Relaxed point defects in Sr5Ga2As6 (Pbam)

Each is one defect in a periodic cell, named by the atoms that it adds and removes. Nearby atoms may have rearranged, and its site needn't be the most stable one. Unless it was free, the lattice is the bulk crystal's, which may come from another functional.

As in place of one Sr atom (As37Ga12Sr29, charge -5), loosely relaxed in r2SCAN:
78
Lattice="-12.0384 0 0 0 0 -12.8298 0 -13.798 0" pbc="T T T"
Sr -10.158 -6.715 -12.827
Sr -7.118 -3.366 -12.828
As -10.015 -2.391 -12.82
Sr -3.942 -0.198 -12.826
As -11.867 -8.704 -10.993
As -5.916 -12.5 -10.698
Ga -2.042 -9.947 -10.737
As -4.036 -8.251 -10.702
As -7.98 -5.491 -10.702
As -0.015 -5.363 -10.668
Ga -10.042 -3.849 -10.692
Ga -3.804 -2.87 -10.695
As -1.922 -1.279 -10.697
As -6.137 -1.216 -10.686
As -10.071 -12.591 -10.599
Ga -8.269 -10.967 -10.62
As -2.055 -11.367 -8.603
Sr -11.088 -10.399 -8.552
Sr -4.944 -10.364 -8.556
As -4.019 -4.266 -8.559
Sr -7.082 -3.405 -8.561
As -9.963 -2.402 -8.563
Sr -3.93 -0.194 -8.567
Sr -8.073 -13.614 -8.521
As -8.006 -9.502 -8.547
Sr -1.946 -7.059 -8.522
Sr -6.023 -6.875 -8.546
Sr -10.074 -6.674 -8.547
Sr -0.913 -3.423 -8.534
Sr -12.029 -0.007 -8.547
As -10.085 -12.491 -6.421
As -5.872 -12.532 -6.425
Ga -8.19 -10.901 -6.42
Ga -2.008 -9.979 -6.417
As -0.047 -8.46 -6.422
As -4.049 -8.285 -6.419
As -7.963 -5.476 -6.412
As -11.968 -5.354 -6.411
Ga -10.023 -3.809 -6.413
Ga -3.829 -2.873 -6.416
As -6.103 -1.254 -6.409
As -1.938 -1.286 -6.417
Sr -8.07 -13.614 -4.324
Sr -11.085 -10.401 -4.292
Sr -4.942 -10.365 -4.284
As -8.007 -9.508 -4.281
Sr -1.939 -7.053 -4.323
Sr -6.017 -6.878 -4.292
Sr -10.067 -6.677 -4.275
As -4.019 -4.267 -4.281
Sr -7.083 -3.405 -4.265
Sr -0.915 -3.416 -4.294
As -9.965 -2.4 -4.256
Sr -3.932 -0.197 -4.26
Sr -12.031 -0.007 -4.286
As -2.055 -11.369 -4.244
As -10.071 -12.594 -2.238
As -5.916 -12.501 -2.151
Ga -8.255 -10.976 -2.22
As -0.01 -5.358 -2.161
Ga -2.045 -9.942 -2.106
As -4.035 -8.249 -2.136
As -7.978 -5.49 -2.128
Ga -10.041 -3.844 -2.134
Ga -3.809 -2.866 -2.139
As -1.923 -1.276 -2.133
As -6.138 -1.219 -2.128
As -11.864 -8.698 -1.853
Sr -8.122 -13.555 -0.004
Sr -11.997 -13.483 -0.001
As -2.158 -11.327 -0.013
As -11.033 -10.258 -0.024
Sr -5.025 -10.342 -0.004
As -8.444 -9.651 -0.005
Sr -1.88 -7.069 -0.009
Sr -6.006 -6.8 -0.003
As -4.037 -4.246 -0.005
Sr -0.915 -3.377 0

As in place of one Sr atom (As37Ga12Sr29, charge +2, atomic moments summing to 0.5 μB), relaxed in r2SCAN:
78
Lattice="-12.0384 0 0 0 0 -12.8298 0 -13.798 0" pbc="T T T"
Sr -9.875 -7.026 -12.828
As -10.245 -12.193 -10.869
As -5.906 -12.558 -10.708
Ga -8.081 -10.85 -10.707
As -4.066 -8.322 -10.707
As -0.131 -5.649 -10.695
As -7.953 -5.544 -10.713
Ga -9.922 -4.027 -10.733
Ga -3.908 -2.926 -10.676
As -1.956 -1.376 -10.691
As -6.194 -1.251 -10.684
Ga -2.004 -9.697 -10.618
As -11.893 -8.094 -10.649
Sr -0.059 -13.769 -8.552
Sr -4.954 -10.41 -8.558
As -7.958 -9.513 -8.55
Sr -6.031 -6.903 -8.566
Sr -1.057 -3.468 -8.559
Sr -7.082 -3.389 -8.579
As -10.104 -2.569 -8.592
Sr -3.967 -0.228 -8.556
Sr -8.091 -13.575 -8.548
As -1.918 -11.165 -8.546
Sr -10.991 -10.222 -8.531
Sr -2.158 -7.044 -8.536
Sr -9.919 -6.628 -8.537
As -4.085 -4.293 -8.546
As -5.894 -12.549 -6.424
As -10.122 -12.405 -6.415
Ga -8.117 -10.914 -6.417
Ga -2.138 -9.767 -6.42
As -4.123 -8.28 -6.421
As -11.934 -8.07 -6.41
As -0.132 -5.619 -6.421
As -7.93 -5.47 -6.415
Ga -9.881 -3.909 -6.414
Ga -3.912 -2.892 -6.418
As -1.941 -1.365 -6.42
As -6.189 -1.243 -6.414
Sr -0.059 -13.772 -4.285
Sr -8.088 -13.57 -4.287
As -1.92 -11.165 -4.294
Sr -4.956 -10.408 -4.28
Sr -10.993 -10.223 -4.305
As -7.959 -9.513 -4.283
Sr -2.16 -7.049 -4.302
Sr -6.03 -6.907 -4.268
Sr -9.917 -6.631 -4.291
As -4.084 -4.296 -4.291
Sr -1.054 -3.47 -4.279
Sr -7.081 -3.386 -4.257
Sr -3.964 -0.227 -4.28
As -10.102 -2.572 -4.237
Ga -2.005 -9.698 -2.217
As -11.89 -8.1 -2.169
Ga -3.91 -2.926 -2.163
As -5.904 -12.557 -2.14
Ga -8.084 -10.847 -2.124
As -4.067 -8.322 -2.13
As -0.129 -5.655 -2.149
As -7.951 -5.543 -2.119
Ga -9.92 -4.027 -2.099
As -1.955 -1.378 -2.148
As -6.191 -1.252 -2.143
As -10.247 -12.187 -1.964
Sr -8.099 -13.568 -0.005
As -1.534 -10.999 -0.004
As -10.971 -10.718 -0.001
Sr -4.836 -10.463 -0.004
As -7.841 -9.553 0
Sr -2.078 -7.136 -0.004
Sr -5.982 -6.901 -0.002
As -4.092 -4.283 -0.004
Sr -1.066 -3.514 -0.005
Sr -7.103 -3.41 -0.002
As -10.116 -2.587 -0.001
Sr -4.021 -0.369 -0.002
Sr -0.083 -0.073 -0.005

As in place of one Sr atom (As37Ga12Sr29, charge -2, atomic moments summing to 0.5 μB), loosely relaxed in r2SCAN:
78
Lattice="-12.0384 0 0 0 0 -12.8298 0 -13.798 0" pbc="T T T"
Sr -8.125 -13.567 -12.825
Sr -12.006 -13.491 -12.812
As -2.133 -11.288 -12.828
As -8.399 -9.634 -12.826
As -10.043 -2.431 -12.818
Sr -3.941 -0.189 -12.828
As -11.838 -8.578 -10.93
Ga -2.069 -9.877 -10.755
As -5.903 -12.508 -10.686
As -4.072 -8.262 -10.724
As -7.964 -5.493 -10.721
As -0.039 -5.495 -10.704
Ga -10.004 -3.927 -10.727
Ga -3.851 -2.858 -10.701
As -1.915 -1.311 -10.689
As -6.145 -1.216 -10.678
As -10.068 -12.584 -10.587
Ga -8.211 -10.994 -10.621
Sr -10.982 -10.371 -8.584
Sr -4.955 -10.378 -8.557
As -7.971 -9.499 -8.557
Sr -2.04 -7.116 -8.606
Sr -6.022 -6.876 -8.582
Sr -9.975 -6.68 -8.618
As -4.051 -4.283 -8.574
Sr -1.01 -3.484 -8.581
Sr -7.067 -3.403 -8.575
Sr -3.923 -0.192 -8.552
Sr -8.087 -13.634 -8.499
As -1.964 -11.214 -8.536
As -10.059 -2.568 -8.521
Sr -12.033 -0.017 -8.53
As -5.875 -12.534 -6.423
As -10.104 -12.415 -6.406
Ga -8.153 -10.885 -6.412
Ga -2.133 -9.805 -6.412
As -11.893 -8.155 -6.407
As -4.071 -8.226 -6.41
As -0.133 -5.659 -6.429
As -7.948 -5.535 -6.412
Ga -9.893 -3.972 -6.415
Ga -3.861 -2.905 -6.42
As -1.918 -1.378 -6.424
As -6.111 -1.254 -6.407
Sr -8.09 -13.623 -4.321
As -1.981 -11.24 -4.322
Sr -4.959 -10.381 -4.273
As -7.98 -9.496 -4.266
As -4.043 -4.277 -4.272
Sr -0.988 -3.464 -4.257
Sr -7.064 -3.393 -4.262
As -10.033 -2.517 -4.347
Sr -3.924 -0.188 -4.286
Sr -12.031 -0.008 -4.301
Sr -11.01 -10.358 -4.221
Sr -2.021 -7.087 -4.206
Sr -6.016 -6.872 -4.245
Sr -9.989 -6.671 -4.188
As -10.086 -12.556 -2.201
As -5.907 -12.509 -2.157
Ga -8.211 -10.981 -2.203
As -0.027 -5.395 -2.157
Ga -2.043 -9.9 -2.096
As -4.062 -8.277 -2.12
As -7.962 -5.458 -2.128
Ga -10.039 -3.878 -2.137
Ga -3.845 -2.847 -2.146
As -1.926 -1.274 -2.149
As -6.148 -1.216 -2.134
As -11.863 -8.612 -1.843
Sr -10.076 -6.697 -0.064
Sr -5.047 -10.363 -0.006
As -10.99 -10.145 -0.013
Sr -1.948 -7.042 -0.035
Sr -6.011 -6.795 -0.017
As -4.045 -4.236 -0.011
Sr -7.1 -3.356 -0.002
Sr -0.959 -3.377 -0.034

As in place of one Ga atom (As37Ga11Sr30, charge -2), loosely relaxed in r2SCAN:
78
Lattice="-12.0384 0 0 0 0 -12.8298 0 -13.798 0" pbc="T T T"
Sr -5.002 -10.402 -12.825
Sr -11.067 -10.303 -12.804
As -8.007 -9.493 -12.816
Sr -2.099 -7.106 -12.801
Sr -6.032 -6.873 -12.814
Sr -9.982 -6.658 -12.784
As -4.054 -4.27 -12.827
Sr -0.911 -3.534 -12.782
Sr -7.117 -3.359 -12.804
As -10.132 -12.456 -10.688
As -5.893 -12.537 -10.697
Ga -8.18 -10.911 -10.692
Ga -2.11 -9.857 -10.691
As -4.141 -8.313 -10.692
As -0.074 -8.305 -10.691
As -11.981 -5.702 -10.694
As -7.946 -5.518 -10.69
As -9.73 -3.568 -10.697
Ga -3.847 -2.888 -10.695
As -1.885 -1.357 -10.697
As -6.144 -1.226 -10.689
Sr -5.004 -10.404 -8.559
Sr -11.07 -10.293 -8.58
As -8.011 -9.492 -8.571
Sr -2.1 -7.111 -8.585
Sr -6.032 -6.881 -8.573
Sr -9.984 -6.66 -8.599
As -4.049 -4.275 -8.566
Sr -0.903 -3.528 -8.608
Sr -7.107 -3.355 -8.582
Sr -8.12 -13.577 -8.525
As -2.019 -11.281 -8.504
Sr -3.929 -0.235 -8.54
Sr -0.008 -0.01 -8.518
As -10.036 -2.453 -8.223
As -5.905 -12.543 -6.417
As -10.148 -12.375 -6.407
Ga -8.194 -10.861 -6.418
Ga -2.166 -9.836 -6.425
As -4.125 -8.288 -6.413
As -11.93 -8.162 -6.418
As -0.144 -5.669 -6.422
As -7.935 -5.516 -6.421
Ga -3.852 -2.915 -6.423
As -1.894 -1.414 -6.408
As -6.138 -1.244 -6.4
Ga -9.89 -3.958 -6.341
Sr -8.119 -13.572 -4.28
As -1.981 -11.212 -4.278
Sr -5.003 -10.42 -4.276
Sr -11.036 -10.277 -4.277
As -7.988 -9.471 -4.281
Sr -2.089 -7.133 -4.278
Sr -6.033 -6.879 -4.279
Sr -9.959 -6.673 -4.28
As -4.065 -4.303 -4.284
Sr -1.017 -3.552 -4.278
Sr -7.055 -3.385 -4.28
As -10.082 -2.604 -4.276
Sr -3.929 -0.23 -4.277
Sr -12.028 -0.006 -4.272
As -10.148 -12.37 -2.153
Ga -9.895 -3.962 -2.217
As -5.907 -12.543 -2.148
Ga -8.197 -10.859 -2.139
Ga -2.16 -9.831 -2.131
As -4.125 -8.285 -2.141
As -11.929 -8.161 -2.126
As -0.139 -5.664 -2.14
As -7.937 -5.517 -2.138
Ga -3.861 -2.907 -2.142
As -1.898 -1.411 -2.147
As -6.14 -1.248 -2.14
As -10.048 -2.448 -0.343
As -2.019 -11.273 -0.052
Sr -0.005 -13.793 -0.034
Sr -8.124 -13.572 -0.035
Sr -3.932 -0.232 -0.013

As in place of one Ga atom (As37Ga11Sr30, charge -4), loosely relaxed in r2SCAN:
78
Lattice="-12.0384 0 0 0 0 -12.8298 0 -13.798 0" pbc="T T T"
As -2.084 -11.392 -12.773
As -8.029 -9.505 -12.828
Sr -0.793 -3.483 -12.79
Sr -7.098 -3.36 -12.807
Sr -3.93 -0.247 -12.817
As -9.664 -3.542 -10.769
As -5.895 -12.525 -10.681
As -10.139 -12.435 -10.669
Ga -8.222 -10.869 -10.687
Ga -2.152 -9.88 -10.703
As -4.149 -8.303 -10.703
As -0.078 -8.347 -10.698
As -0.07 -5.822 -10.707
As -7.949 -5.584 -10.731
Ga -3.806 -2.923 -10.698
As -1.874 -1.376 -10.675
As -6.134 -1.218 -10.68
Sr -5.014 -10.399 -8.556
Sr -11.08 -10.285 -8.554
As -8.018 -9.464 -8.567
Sr -2.112 -7.146 -8.569
Sr -6.046 -6.867 -8.585
Sr -10.004 -6.624 -8.614
As -4.057 -4.29 -8.565
Sr -0.884 -3.559 -8.623
Sr -7.145 -3.363 -8.623
Sr -8.123 -13.571 -8.526
As -2.035 -11.271 -8.513
Sr -3.929 -0.238 -8.544
Sr -0.01 -0.008 -8.52
As -10.048 -2.43 -8.227
As -5.919 -12.54 -6.421
As -10.155 -12.373 -6.414
Ga -8.218 -10.851 -6.412
Ga -2.208 -9.875 -6.409
As -4.133 -8.279 -6.397
As -11.926 -8.153 -6.411
As -0.152 -5.66 -6.407
As -7.95 -5.517 -6.405
Ga -3.825 -2.931 -6.423
As -1.884 -1.428 -6.44
As -6.124 -1.262 -6.418
Ga -9.866 -3.916 -6.32
As -2.041 -11.333 -4.372
Sr -8.109 -13.581 -4.292
Sr -4.997 -10.413 -4.259
As -8.012 -9.48 -4.272
As -4.032 -4.292 -4.272
Sr -7.056 -3.385 -4.266
As -10.005 -2.475 -4.318
Sr -3.923 -0.239 -4.303
Sr -12.032 -0.017 -4.296
Sr -11.106 -10.311 -4.247
Sr -2.025 -7.111 -4.179
Sr -6.032 -6.884 -4.231
Sr -10.029 -6.69 -4.173
Sr -0.946 -3.487 -4.248
As -5.894 -12.547 -2.153
As -10.127 -12.449 -2.164
Ga -10.014 -3.811 -2.195
Ga -8.229 -10.874 -2.145
Ga -2.035 -9.98 -2.122
As -0.111 -8.462 -2.126
As -4.115 -8.35 -2.141
As -7.949 -5.451 -2.139
As -11.945 -5.337 -2.133
Ga -3.82 -2.874 -2.142
As -1.9 -1.33 -2.139
As -6.117 -1.25 -2.142
As -9.931 -2.273 -0.27
Sr -2.054 -7.095 -0.078
Sr -0.002 -13.791 -0.006
Sr -8.087 -13.519 -0.018
Sr -4.991 -10.406 -0.007
Sr -11.139 -10.347 -0.025
Sr -6.038 -6.87 -0.034
Sr -10.052 -6.681 -0.032
As -4.008 -4.261 -0.014

As in place of one Ga atom (As37Ga11Sr30, charge -6), loosely relaxed in r2SCAN:
78
Lattice="-12.0384 0 0 0 0 -12.8298 0 -13.798 0" pbc="T T T"
As -2.097 -11.356 -12.761
Sr -5.077 -10.385 -12.802
Sr -0.907 -3.493 -12.81
Sr -6.955 -3.381 -12.808
Sr -0.009 0.001 -12.758
Sr -8.011 -13.524 -12.741
Sr -3.983 -0.232 -12.726
As -10.12 -12.372 -10.661
As -6.135 -12.217 -10.664
Ga -8.093 -10.717 -10.681
Ga -2.214 -9.839 -10.711
As -0.033 -8.334 -10.721
As -4.135 -8.205 -10.728
As -0.19 -5.866 -10.722
As -8.035 -5.484 -10.73
As -9.933 -3.817 -10.724
Ga -3.938 -3.083 -10.661
As -5.876 -1.561 -10.662
As -1.885 -1.451 -10.668
Sr -5.139 -10.303 -8.563
As -8.139 -9.224 -8.578
Sr -10.018 -6.661 -8.575
Sr -0.976 -3.551 -8.595
Sr -7.97 -13.593 -8.549
As -2.055 -11.202 -8.542
Sr -11.014 -10.292 -8.546
Sr -2.106 -7.193 -8.549
Sr -6.023 -6.881 -8.549
As -3.9 -4.551 -8.548
Sr -6.894 -3.45 -8.542
Sr -4.031 -0.178 -8.545
Sr -0.012 -0.006 -8.543
As -9.923 -2.478 -8.408
As -1.886 -1.469 -6.45
As -10.118 -12.344 -6.437
As -6.139 -12.213 -6.45
Ga -8.085 -10.698 -6.442
Ga -2.252 -9.846 -6.408
As -4.115 -8.202 -6.37
As -11.928 -8.145 -6.399
As -7.945 -5.602 -6.393
As -0.112 -5.646 -6.395
Ga -9.783 -3.963 -6.377
Ga -3.928 -3.081 -6.429
As -5.871 -1.563 -6.426
Sr -8.021 -13.575 -4.399
As -2.056 -11.315 -4.375
As -9.95 -2.465 -4.37
Sr -3.97 -0.224 -4.385
Sr -12.032 -0.008 -4.357
Sr -5.075 -10.391 -4.306
Sr -11.069 -10.324 -4.26
Sr -0.947 -3.462 -4.253
Sr -6.94 -3.413 -4.295
As -8.083 -9.378 -4.193
Sr -2.036 -7.105 -4.179
Sr -6.021 -6.884 -4.208
Sr -10.002 -6.709 -4.176
As -3.931 -4.417 -4.194
As -10.092 -12.511 -2.158
As -5.867 -12.544 -2.15
Ga -8.241 -10.842 -2.15
Ga -9.939 -3.839 -2.174
Ga -2.083 -9.97 -2.131
As -0.11 -8.465 -2.134
As -4.126 -8.361 -2.147
As -7.932 -5.441 -2.127
As -11.907 -5.323 -2.131
Ga -3.774 -2.95 -2.137
As -1.914 -1.303 -2.132
As -6.129 -1.237 -2.143
As -8.107 -9.382 -0.08
Sr -2.083 -7.126 -0.108
Sr -6.03 -6.884 -0.073
Sr -10.066 -6.751 -0.086
As -3.936 -4.398 -0.081
Sr -11.092 -10.378 -0.034
As -9.886 -2.344 -0.015

As in place of one Ga atom (As37Ga11Sr30, charge -1, atomic moments summing to 0.5 μB), loosely relaxed in r2SCAN:
78
Lattice="-12.0384 0 0 0 0 -12.8298 0 -13.798 0" pbc="T T T"
Sr -5.004 -10.409 -12.827
Sr -11.051 -10.298 -12.818
As -8.001 -9.486 -12.818
Sr -2.099 -7.124 -12.815
Sr -9.992 -6.696 -12.807
Sr -0.947 -3.538 -12.799
As -5.893 -12.54 -10.695
As -10.128 -12.436 -10.695
Ga -8.172 -10.898 -10.693
Ga -2.131 -9.85 -10.692
As -4.142 -8.304 -10.689
As -0.029 -8.288 -10.693
As -0.029 -5.754 -10.695
As -7.994 -5.435 -10.693
As -9.893 -3.721 -10.694
Ga -3.861 -2.896 -10.696
As -1.888 -1.379 -10.693
As -6.148 -1.233 -10.687
Sr -5.005 -10.412 -8.555
Sr -11.054 -10.302 -8.569
As -8.004 -9.485 -8.568
Sr -2.1 -7.124 -8.57
Sr -6.033 -6.88 -8.555
Sr -9.99 -6.695 -8.578
As -4.05 -4.285 -8.564
Sr -0.942 -3.544 -8.59
Sr -7.072 -3.353 -8.552
Sr -0.006 -13.787 -8.534
Sr -8.107 -13.557 -8.534
As -2.01 -11.255 -8.519
Sr -3.93 -0.224 -8.545
As -10.02 -2.456 -8.328
As -5.894 -12.539 -6.413
As -10.134 -12.384 -6.405
Ga -8.176 -10.863 -6.414
Ga -2.161 -9.829 -6.42
As -4.122 -8.285 -6.415
As -11.923 -8.155 -6.42
As -0.134 -5.661 -6.417
As -7.938 -5.517 -6.42
Ga -9.887 -3.97 -6.368
Ga -3.864 -2.908 -6.42
As -1.895 -1.411 -6.422
As -6.137 -1.235 -6.402
Sr -8.109 -13.568 -4.278
As -1.967 -11.206 -4.277
Sr -4.999 -10.412 -4.275
Sr -11.02 -10.268 -4.279
As -7.984 -9.473 -4.28
Sr -2.085 -7.13 -4.278
Sr -6.028 -6.89 -4.277
Sr -9.963 -6.676 -4.279
As -4.064 -4.299 -4.282
Sr -1.016 -3.53 -4.279
Sr -7.055 -3.371 -4.279
As -10.079 -2.593 -4.279
Sr -3.923 -0.223 -4.277
Sr -12.029 -0.009 -4.276
As -10.136 -12.379 -2.15
Ga -9.893 -3.972 -2.193
As -5.894 -12.539 -2.148
Ga -8.176 -10.862 -2.142
Ga -2.158 -9.824 -2.135
As -4.122 -8.283 -2.138
As -11.924 -8.152 -2.134
As -0.133 -5.656 -2.139
As -7.94 -5.517 -2.135
Ga -3.87 -2.903 -2.141
As -1.899 -1.407 -2.14
As -6.139 -1.238 -2.141
As -10.026 -2.452 -0.237
Sr -0.01 -13.787 -0.021
Sr -8.107 -13.557 -0.026
As -2.008 -11.25 -0.039
Sr -6.031 -6.879 0.001
As -4.053 -4.285 0
Sr -7.078 -3.35 -0.003
Sr -3.931 -0.225 -0.006

As in place of one Ga atom (As37Ga11Sr30, charge -7, atomic moments summing to 0.5 μB), relaxed in r2SCAN:
78
Lattice="-12.0384 0 0 0 0 -12.8298 0 -13.798 0" pbc="T T T"
Sr -0.002 -13.793 -12.769
Sr -8.019 -13.525 -12.762
As -2.115 -11.381 -12.762
Sr -5.077 -10.38 -12.799
Sr -0.862 -3.501 -12.794
Sr -6.98 -3.37 -12.801
Sr -3.981 -0.245 -12.734
As -9.795 -3.705 -10.767
As -10.115 -12.389 -10.659
As -6.141 -12.222 -10.659
Ga -8.095 -10.721 -10.673
Ga -2.204 -9.845 -10.711
As -0.067 -8.357 -10.716
As -4.134 -8.212 -10.721
As -0.12 -5.861 -10.722
As -7.989 -5.544 -10.746
Ga -3.932 -3.08 -10.66
As -5.873 -1.562 -10.661
As -1.88 -1.442 -10.664
Sr -11.027 -10.294 -8.552
Sr -5.142 -10.304 -8.56
As -8.155 -9.216 -8.574
Sr -2.097 -7.182 -8.555
Sr -6.03 -6.875 -8.561
Sr -10.011 -6.621 -8.587
As -3.895 -4.551 -8.551
Sr -0.948 -3.57 -8.605
Sr -6.944 -3.458 -8.562
Sr -7.988 -13.611 -8.539
As -2.072 -11.218 -8.531
Sr -4.034 -0.183 -8.543
Sr -0.003 -0.008 -8.531
As -9.956 -2.491 -8.326
As -1.894 -1.474 -6.453
As -10.121 -12.341 -6.435
As -6.152 -12.209 -6.445
Ga -8.101 -10.694 -6.445
Ga -2.25 -9.851 -6.405
As -11.931 -8.157 -6.394
As -4.113 -8.201 -6.371
As -0.117 -5.657 -6.387
As -7.95 -5.601 -6.383
Ga -3.932 -3.085 -6.437
As -5.883 -1.58 -6.437
Ga -9.797 -3.948 -6.342
Sr -8.03 -13.578 -4.39
As -2.072 -11.327 -4.372
Sr -3.974 -0.235 -4.388
Sr -12.028 -0.004 -4.354
Sr -5.077 -10.39 -4.306
Sr -11.079 -10.333 -4.263
Sr -0.95 -3.476 -4.257
Sr -6.951 -3.415 -4.293
As -9.954 -2.464 -4.345
As -8.093 -9.369 -4.202
Sr -2.034 -7.107 -4.174
Sr -6.026 -6.886 -4.205
Sr -10.003 -6.702 -4.169
As -3.931 -4.42 -4.195
As -10.094 -12.494 -2.16
As -5.868 -12.547 -2.153
Ga -8.257 -10.824 -2.152
Ga -9.951 -3.81 -2.189
As -6.12 -1.241 -2.15
Ga -2.083 -9.983 -2.124
As -0.124 -8.487 -2.13
As -4.124 -8.363 -2.144
As -7.932 -5.444 -2.126
As -11.907 -5.32 -2.131
Ga -3.762 -2.952 -2.136
As -1.908 -1.305 -2.138
As -9.883 -2.308 -0.164
As -8.116 -9.383 -0.075
Sr -2.073 -7.112 -0.092
Sr -6.027 -6.888 -0.062
Sr -10.051 -6.717 -0.061
As -3.927 -4.392 -0.079
Sr -11.104 -10.372 -0.023

One Sr vacancy (As72Ga24Sr59, charge -2), relaxed in r2SCAN:
155
Lattice="12.0384 0 12.8298 -12.0384 0 12.8298 12.0384 -13.798 0" pbc="T T T"
Sr 6.02 -6.9 0
Ga 9.874 -9.787 2.113
As 7.906 -8.258 2.148
Ga 2.167 -4.013 2.117
As 4.134 -5.542 2.152
Sr 0.002 0 4.09
As 10.091 -11.184 4.26
Sr 7.055 -10.411 4.272
Sr 9.96 -7.14 4.27
Sr 6.02 -6.9 4.293
Sr 2.079 -6.661 4.271
Sr 4.983 -3.388 4.274
As 1.947 -2.616 4.263
As 6.153 -12.549 6.411
As 13.948 -12.417 6.414
Ga 3.882 -10.893 6.418
Ga 9.909 -9.812 6.413
As 7.94 -8.296 6.414
As 12.176 -8.146 6.42
As -0.137 -5.653 6.416
As 4.099 -5.503 6.418
Ga 2.13 -3.987 6.416
Ga 8.156 -2.906 6.414
As -1.909 -1.383 6.41
As 5.885 -1.25 6.421
Sr 3.946 -13.578 8.542
Sr 1.064 -10.291 8.549
As 4.093 -9.472 8.531
Sr 6.02 -6.899 8.55
As 7.946 -4.327 8.526
Sr 10.975 -3.508 8.546
Sr 8.092 -0.222 8.543
Sr 0 -0.001 8.513
Sr 15.973 -13.568 8.557
As 10.095 -11.192 8.562
Sr 7.06 -10.418 8.562
Sr 13.08 -10.281 8.559
As 16.107 -9.503 8.558
Sr 9.953 -7.12 8.552
Sr 2.086 -6.679 8.553
As -4.068 -4.297 8.554
Sr -1.04 -3.517 8.557
Sr 4.979 -3.381 8.565
As 1.946 -2.606 8.566
Sr -3.934 -0.232 8.557
As 1.997 -12.399 10.649
As 10.045 -1.403 10.647
As 6.173 -12.563 10.691
As 18.192 -12.544 10.693
As 13.945 -12.41 10.695
Ga 3.905 -10.887 10.679
Ga 15.923 -10.898 10.696
Ga 9.91 -9.785 10.705
As 7.935 -8.279 10.697
As 0.129 -8.177 10.702
As 12.166 -8.125 10.699
As -0.126 -5.674 10.693
As 11.908 -5.622 10.697
As 4.104 -5.52 10.7
Ga 2.13 -4.013 10.71
Ga -3.884 -2.901 10.691
Ga 8.136 -2.913 10.675
As -1.906 -1.389 10.692
As -6.154 -1.254 10.703
As 5.868 -1.236 10.702
Sr 3.782 -13.654 12.83
Sr 15.981 -13.573 12.83
As -1.995 -11.164 12.827
As 10.084 -11.2 12.827
Sr 0.983 -10.536 12.828
Sr 7.036 -10.422 12.828
Sr 19.069 -10.39 12.828
Sr 13.068 -10.269 12.83
As 4.049 -9.493 12.831
As 16.091 -9.495 12.832
Sr -2.081 -7.152 12.829
Sr 9.942 -7.024 12.829
Sr 6.02 -6.9 12.83
Sr 2.097 -6.776 12.83
Sr 14.12 -6.648 12.83
As -4.052 -4.304 12.828
As 7.99 -4.307 12.828
Sr -1.029 -3.53 12.829
Sr -7.03 -3.409 12.831
Sr 5.003 -3.377 12.831
Sr 11.056 -3.263 12.831
As 1.955 -2.599 12.832
As 14.033 -2.635 12.832
Sr -3.942 -0.226 12.83
Sr 8.257 -0.146 12.829
Sr 0 -0.001 12.83
Ga 9.908 -9.786 14.949
As 6.17 -12.564 14.957
As 18.193 -12.545 14.957
As 1.995 -12.396 15.011
As 13.945 -12.41 14.967
Ga 3.904 -10.885 14.985
Ga 15.923 -10.898 14.968
As 7.935 -8.279 14.96
As 0.131 -8.177 14.963
As 12.165 -8.126 14.966
As -0.127 -5.674 14.961
As 11.91 -5.622 14.957
As 4.104 -5.521 14.962
Ga 2.129 -4.014 14.954
Ga -3.885 -2.901 14.964
Ga 8.135 -2.912 14.981
As -1.906 -1.389 14.964
As 10.042 -1.4 15.011
As -6.154 -1.255 14.967
As 5.866 -1.236 14.968
Sr 3.947 -13.577 17.116
Sr 15.973 -13.567 17.102
As 10.094 -11.193 17.093
Sr 7.059 -10.419 17.094
Sr 1.064 -10.293 17.113
Sr 13.079 -10.282 17.102
As 4.093 -9.472 17.134
As 16.107 -9.502 17.106
Sr 9.953 -7.12 17.106
Sr 6.019 -6.899 17.11
Sr 2.086 -6.679 17.107
As -4.069 -4.297 17.101
As 7.946 -4.327 17.128
Sr -1.041 -3.518 17.101
Sr 10.975 -3.51 17.111
Sr 4.979 -3.382 17.097
As 1.944 -2.607 17.098
Sr -3.934 -0.231 17.102
Sr 8.092 -0.221 17.118
Sr 0 -0.001 17.147
As 6.154 -12.549 19.238
As 13.948 -12.417 19.249
Ga 3.882 -10.893 19.245
Ga 9.909 -9.812 19.243
As 7.939 -8.296 19.241
As 12.176 -8.146 19.244
As -0.137 -5.653 19.239
As 4.099 -5.504 19.245
Ga 2.13 -3.987 19.247
Ga 8.156 -2.906 19.241
As -1.909 -1.383 19.247
As 5.885 -1.25 19.249
As 10.091 -11.183 21.396
Sr 7.056 -10.412 21.386
Sr 9.96 -7.139 21.389
Sr 6.019 -6.899 21.366
Sr 2.08 -6.66 21.39
Sr 4.983 -3.388 21.387
As 1.947 -2.615 21.399
Sr 0 0.001 21.569
Ga 9.872 -9.786 23.543
As 7.905 -8.257 23.507
As 4.134 -5.541 23.511
Ga 2.165 -4.012 23.546
